Relaxed structures from a DFT study of B substituting for Si at the (101) twin boundary in MnP-type NiSi

They can include metastable forms and reference structures, such as a clean host or a free molecule. Learned potentials proposed many of the starting structures, and made any amorphous part.

A bicrystal and its third vector (1 B, 112 Ni and 111 Si atoms), relaxed in r2SCAN:
224
Lattice="6.6893 7.5588 -0.0001 -6.6893 7.5588 -0.0002 0.0003 -0.0006 26.5981" pbc="T T T"
Si -4.182 5.133 0.211
Si 2.509 5.133 0.207
Si -0.832 4.467 0.301
Ni -2.243 6.388 0.346
Ni 0.573 6.389 0.345
Ni 4.445 6.389 0.342
Si -0.841 12.025 0.301
Ni 0.57 13.946 0.345
Ni -2.633 4.145 1.699
Ni 0.97 4.14 1.7
Ni -2.641 11.696 1.698
Ni 0.956 11.7 1.7
Si 0.842 1.824 1.823
Ni -4.185 7.775 1.78
Ni 2.509 7.778 1.774
Si -2.515 9.378 1.826
Si 0.841 9.383 1.823
Si 4.176 9.384 1.82
Ni -0.833 7.819 1.91
Ni 5.852 7.82 1.906
Si -2.505 6.311 2.586
Si 0.841 6.307 2.586
Si 4.183 6.304 2.579
Si 0.823 13.864 2.587
Si -0.831 4.374 3.189
Si -0.842 11.928 3.198
Si 2.511 4.404 3.321
Si 2.505 11.967 3.308
Si -4.186 8.861 3.836
Si 2.513 8.864 3.827
Si -0.841 1.304 3.883
Si -0.832 8.86 3.891
Ni -2.503 2.873 4.016
Ni 0.829 2.867 4.025
Ni -2.504 10.423 4.029
Ni 0.832 10.427 4.025
Ni -4.189 6.61 4.132
Ni -0.829 6.575 4.137
Ni 2.519 6.611 4.136
Ni -0.848 14.134 4.141
Ni -0.835 4.369 5.494
Ni 2.515 4.366 5.547
Ni -5.867 8.214 5.46
Ni -2.513 8.211 5.452
Ni 0.86 8.215 5.459
Ni 4.176 8.207 5.456
Ni -0.843 11.925 5.506
Ni 2.508 11.927 5.534
Si -2.507 5.948 5.671
Si 0.843 5.953 5.686
Si 4.182 5.96 5.722
Si 0.827 13.511 5.685
Si -2.506 2.853 6.28
Si 0.824 2.858 6.293
Si -2.506 10.409 6.299
Si 0.843 10.417 6.293
Si -4.193 8.487 7.021
Si -0.824 8.481 7.017
Si 2.534 8.478 7.048
Si 5.828 8.472 7.045
Si -4.187 5.407 7.636
Si -0.829 5.401 7.623
Si -0.838 12.951 7.638
Si 2.512 5.399 7.651
Ni -5.866 6.983 7.814
Ni -2.508 6.986 7.772
Ni 0.849 6.983 7.814
Ni -0.849 3.138 7.855
Ni 2.499 3.127 7.858
Ni 4.182 6.96 7.903
Ni -0.827 10.683 7.855
Ni 2.521 10.699 7.859
Ni 4.183 4.748 9.179
Ni -2.506 4.761 9.174
Ni 0.841 4.769 9.168
Ni 0.829 12.328 9.168
Ni -4.197 8.479 9.285
Ni -0.818 8.478 9.285
Ni 2.603 8.454 9.309
Ni 5.76 8.453 9.309
Si 0.796 2.455 9.416
Si 0.876 10.014 9.416
Si -2.508 10.047 9.463
Si 4.181 10.083 9.487
B 4.183 6.883 9.961
Si -2.508 6.961 10.004
Si -5.907 6.996 10.115
Si 0.891 6.996 10.115
Si -4.199 5.057 10.712
Si -0.817 5.059 10.712
Si 2.545 5.075 10.69
Si -0.872 12.637 10.689
Ni 0.842 3.534 11.377
Ni 0.828 11.093 11.376
Si -0.861 1.977 11.464
Ni -2.507 3.618 11.536
Ni 2.793 7.203 11.519
Ni 5.57 7.204 11.52
Si -4.18 9.53 11.464
Si -0.836 9.528 11.464
Si 2.534 9.537 11.463
Ni -2.506 11.126 11.517
Ni -4.09 7.212 11.59
Ni -0.926 7.212 11.59
Ni -0.538 4.983 12.947
Ni 2.247 4.956 12.931
Si -5.929 6.909 12.926
Si 0.914 6.908 12.926
Ni -0.574 12.515 12.93
Ni 2.21 12.542 12.947
Si -2.509 6.193 13.049
Si 4.181 6.191 13.091
Si -2.509 9.95 13.487
Si 4.181 10.003 13.495
Ni -0.584 1.184 13.616
Si 0.836 3.105 13.581
Ni -4.467 8.732 13.619
Ni -0.55 8.732 13.619
Ni 2.257 8.742 13.615
Si 0.837 10.663 13.58
Ni -0.963 3.432 14.978
Ni 2.643 3.414 14.975
Ni -2.507 7.345 15.038
Ni -0.97 10.973 14.974
Ni 2.636 10.991 14.978
Si -0.839 5.749 15.105
Si 2.521 5.731 15.1
Si -4.177 5.75 15.105
Ni 4.183 7.344 15.065
Si -0.847 13.288 15.101
Ni -5.872 7.297 15.164
Ni 0.853 7.297 15.164
Si -0.834 1.264 15.858
Si -4.189 8.803 15.855
Si -0.827 8.805 15.855
Si 2.508 8.821 15.857
Si 0.839 3.192 16.468
Si 0.833 10.751 16.468
Si -2.508 3.165 16.592
Si -2.507 10.709 16.592
Si -2.508 6.26 17.1
Si 4.182 6.259 17.113
Si 0.841 6.263 17.152
Si 0.832 13.822 17.152
Ni -0.827 4.699 17.301
Ni 2.504 4.693 17.302
Ni -0.83 12.251 17.302
Ni 2.501 12.258 17.301
Ni 0.832 0.987 17.412
Ni -2.507 8.507 17.405
Ni 0.839 8.546 17.412
Ni 4.183 8.514 17.408
Ni -4.178 6.911 18.728
Ni -0.839 6.908 18.731
Ni 2.513 6.911 18.73
Ni 5.85 6.908 18.733
Ni -2.508 3.202 18.817
Ni 0.837 3.199 18.776
Ni -2.508 10.757 18.817
Ni 0.836 10.758 18.776
Si -0.835 1.611 18.967
Si -4.182 9.175 18.951
Si -0.834 9.168 18.964
Si 2.508 9.176 18.954
Si -0.832 4.704 19.572
Si 2.506 4.709 19.569
Si -0.833 12.262 19.572
Si 2.505 12.269 19.568
Si -5.856 6.639 20.302
Si -2.505 6.633 20.303
Si 0.833 6.639 20.301
Si 4.184 6.633 20.304
Si 0.835 2.173 20.907
Si -2.507 9.725 20.92
Si 0.835 9.731 20.907
Si 4.182 9.726 20.921
Ni -2.513 4.432 21.144
Ni 0.842 4.434 21.141
Ni -4.18 8.142 21.056
Ni -0.836 8.143 21.097
Ni 2.509 8.142 21.056
Ni 5.853 8.143 21.098
Ni -2.513 11.989 21.143
Ni 0.841 11.992 21.141
Ni -0.834 2.795 22.461
Ni -4.182 10.389 22.465
Ni -0.835 10.353 22.46
Ni 2.507 10.39 22.466
Ni -5.859 6.645 22.573
Ni -2.504 6.645 22.571
Ni 0.831 6.646 22.572
Ni 4.186 6.645 22.572
Si -0.836 5.082 22.713
Si -0.836 12.64 22.713
Si -4.181 5.082 22.769
Si 2.508 5.081 22.768
Si -4.181 8.182 23.283
Si 2.508 8.184 23.283
Si -0.835 8.148 23.404
Si 5.853 8.148 23.405
Si 0.833 2.524 24.015
Si -2.506 10.085 24.015
Si 0.832 10.085 24.015
Si 4.185 10.086 24.014
Ni -0.834 4.039 24.691
Ni -0.836 11.597 24.691
Ni 2.506 3.996 24.82
Si -2.513 5.6 24.777
Si 0.842 5.604 24.776
Si 4.175 5.601 24.775
Ni 2.508 11.555 24.823
Si 0.842 13.16 24.777
Ni -5.725 7.918 24.899
Ni -2.636 7.918 24.899
Ni 0.965 7.92 24.899
Ni 4.052 7.92 24.898
Ni -2.241 2.61 26.253
Ni 0.573 2.607 26.255
Si -0.836 8.243 26.299
Si 5.853 8.245 26.296
Ni -2.244 10.164 26.256
Ni 0.57 10.166 26.255
Si -4.18 8.907 26.392
Si 2.51 8.916 26.389

A bicrystal and its third vector (1 B, 56 Ni and 55 Si atoms), relaxed in r2SCAN:
112
Lattice="6.6893 0 0.0002 0 7.5588 -0.0004 0.0006 -0.0013 26.5585" pbc="T T T"
Si 2.508 5.136 0.223
Si 5.853 4.464 0.313
Ni 0.57 6.386 0.358
Ni 4.447 6.387 0.356
Ni 0.963 4.137 1.713
Ni 4.052 4.137 1.71
Ni 2.506 0.214 1.787
Si 0.842 1.821 1.835
Si 4.176 1.818 1.834
Ni 5.855 0.258 1.92
Si 0.833 6.303 2.601
Si 4.184 6.304 2.593
Si 5.852 4.369 3.206
Si 2.509 4.403 3.327
Si 2.509 1.299 3.842
Si 5.853 1.299 3.9
Ni 0.831 2.863 4.037
Ni 4.186 2.865 4.032
Ni 2.513 6.607 4.147
Ni 5.849 6.571 4.153
Ni 4.177 0.643 5.467
Ni 0.843 0.652 5.473
Ni 5.849 4.366 5.512
Ni 2.515 4.366 5.553
Si 0.836 5.948 5.694
Si 4.183 5.956 5.727
Si 4.184 2.847 6.298
Si 0.834 2.852 6.303
Si 5.839 0.908 7.049
Si 2.526 0.913 7.053
Si 5.856 5.396 7.643
Si 2.508 5.404 7.655
Ni 0.836 6.981 7.817
Ni 2.509 3.13 7.863
Ni 5.855 3.128 7.86
Ni 4.183 6.964 7.904
Ni 0.837 4.766 9.166
Ni 4.183 4.771 9.18
Ni 2.587 0.893 9.31
Ni 5.779 0.892 9.31
Si 0.838 2.426 9.412
Si 4.183 2.523 9.477
B 4.183 6.892 9.966
Si 0.838 7.011 10.114
Si 2.531 5.089 10.68
Si 5.834 5.091 10.679
Si 2.529 1.982 11.445
Si 5.835 1.98 11.444
Ni 0.836 3.538 11.355
Ni 4.184 3.611 11.529
Ni 2.763 7.206 11.508
Ni 5.602 7.206 11.509
Ni 2.213 4.977 12.916
Ni 6.151 4.979 12.916
Si 0.839 6.93 12.853
Si 4.182 6.155 13.046
Si 4.182 2.388 13.47
Ni 2.234 1.171 13.585
Ni 6.131 1.172 13.585
Si 0.838 3.105 13.555
Ni 2.643 3.417 14.949
Ni 5.722 3.417 14.948
Ni 4.184 7.338 15.02
Si 2.519 5.734 15.078
Si 5.845 5.733 15.079
Ni 0.837 7.285 15.12
Si 2.504 1.244 15.824
Si 5.862 1.246 15.824
Si 0.837 3.185 16.437
Si 4.183 3.151 16.563
Si 0.838 6.259 17.115
Si 4.183 6.254 17.077
Ni 2.502 4.692 17.273
Ni 5.863 4.691 17.273
Ni 4.183 0.946 17.377
Ni 0.837 0.982 17.381
Ni 0.837 3.193 18.747
Ni 2.512 6.906 18.7
Ni 5.852 6.903 18.703
Ni 4.182 3.195 18.788
Si 2.508 1.613 18.923
Si 5.856 1.605 18.935
Si 2.506 4.705 19.539
Si 5.858 4.699 19.544
Si 0.834 6.635 20.273
Si 4.185 6.629 20.275
Si 0.836 2.169 20.879
Si 4.183 2.162 20.892
Ni 2.509 0.579 21.027
Ni 5.854 0.58 21.069
Ni 0.843 4.429 21.112
Ni 4.177 4.427 21.114
Ni 2.508 2.827 22.438
Ni 5.855 2.79 22.432
Ni 0.832 6.641 22.544
Ni 4.187 6.64 22.543
Si 2.509 5.078 22.743
Si 5.854 5.077 22.686
Si 2.509 0.62 23.255
Si 5.855 0.585 23.377
Si 0.833 2.52 23.987
Si 4.185 2.522 23.987
Ni 5.856 4.034 24.663
Si 4.177 5.595 24.749
Ni 2.508 3.991 24.797
Si 0.842 5.598 24.75
Ni 0.966 0.355 24.871
Ni 4.053 0.355 24.87
Ni 0.57 2.603 26.227
Ni 4.449 2.603 26.226
Si 5.854 0.681 26.27
Si 2.511 1.353 26.362

A bicrystal and its third vector (56 Ni and 56 Si atoms), relaxed in r2SCAN:
112
Lattice="6.6893 0 0 0 7.5588 0 0 0 26.6576" pbc="T T T"
Si 2.509 5.129 0.208
Si 5.853 4.464 0.3
Ni 0.572 6.385 0.345
Ni 4.445 6.385 0.345
Ni 0.964 4.137 1.699
Ni 4.053 4.137 1.7
Ni 2.507 0.214 1.778
Si 0.841 1.821 1.822
Si 4.175 1.819 1.822
Ni 5.854 0.257 1.908
Si 0.832 6.302 2.585
Si 4.184 6.303 2.585
Si 5.853 4.366 3.195
Si 2.508 4.4 3.316
Si 2.508 1.3 3.83
Si 5.853 1.299 3.886
Ni 0.831 2.863 4.028
Ni 4.186 2.862 4.028
Ni 2.507 6.607 4.133
Ni 5.854 6.571 4.139
Ni 4.176 0.65 5.456
Ni 0.841 0.653 5.46
Ni 2.508 4.361 5.544
Ni 5.854 4.362 5.502
Si 4.182 5.943 5.68
Si 0.835 5.951 5.693
Si 0.833 2.857 6.3
Si 4.184 2.851 6.296
Si 2.505 0.928 7.033
Si 5.857 0.922 7.029
Si 2.508 5.395 7.649
Si 5.854 5.388 7.636
Ni 0.836 6.976 7.826
Ni 4.181 6.978 7.785
Ni 2.514 3.13 7.873
Ni 5.848 3.127 7.869
Ni 4.182 4.731 9.196
Ni 0.835 4.767 9.19
Ni 2.504 0.917 9.301
Ni 5.859 0.916 9.301
Si 0.836 2.48 9.443
Si 4.182 2.479 9.499
Si 4.182 6.938 10.013
Si 0.836 6.973 10.134
Si 2.506 5.035 10.744
Si 5.857 5.037 10.744
Ni 0.835 3.522 11.421
Si 2.514 1.96 11.507
Si 5.848 1.958 11.507
Ni 4.182 3.565 11.551
Ni 2.637 7.201 11.629
Ni 5.726 7.201 11.629
Ni 2.244 4.953 12.984
Ni 6.118 4.954 12.984
Si 0.837 6.875 13.028
Si 4.18 6.21 13.121
Si 4.18 2.43 13.537
Si 0.837 3.095 13.629
Ni 2.244 1.174 13.674
Ni 6.118 1.174 13.674
Ni 2.637 3.422 15.029
Ni 5.726 3.422 15.028
Ni 4.182 7.344 15.106
Si 2.514 5.739 15.15
Si 5.848 5.738 15.151
Ni 0.835 7.302 15.236
Si 2.506 1.256 15.913
Si 5.857 1.257 15.914
Si 0.836 3.193 16.523
Si 4.182 3.159 16.645
Si 0.836 6.26 17.215
Si 4.182 6.259 17.159
Ni 2.504 4.697 17.357
Ni 5.859 4.696 17.357
Ni 0.835 0.987 17.467
Ni 4.182 0.952 17.462
Ni 0.836 3.197 18.831
Ni 2.514 6.909 18.785
Ni 5.848 6.906 18.789
Ni 4.181 3.198 18.873
Si 2.508 1.616 19.009
Si 5.854 1.608 19.021
Si 2.505 4.708 19.625
Si 5.857 4.701 19.629
Si 0.833 6.637 20.357
Si 4.184 6.631 20.361
Si 0.835 2.171 20.965
Si 4.182 2.164 20.978
Ni 2.508 0.581 21.114
Ni 5.854 0.583 21.155
Ni 0.841 4.432 21.198
Ni 4.176 4.429 21.201
Ni 2.507 2.828 22.525
Ni 5.854 2.792 22.519
Ni 0.831 6.643 22.629
Ni 4.186 6.641 22.629
Si 2.508 5.079 22.828
Si 5.853 5.079 22.772
Si 2.508 0.621 23.342
Si 5.853 0.586 23.463
Si 0.832 2.522 24.073
Si 4.184 2.523 24.073
Ni 5.854 4.036 24.75
Si 0.841 5.6 24.835
Si 4.175 5.599 24.836
Ni 2.507 3.994 24.88
Ni 0.964 0.358 24.958
Ni 4.053 0.357 24.958
Ni 0.572 2.605 26.313
Ni 4.445 2.606 26.313
Si 5.853 0.684 26.357
Si 2.509 1.349 26.449
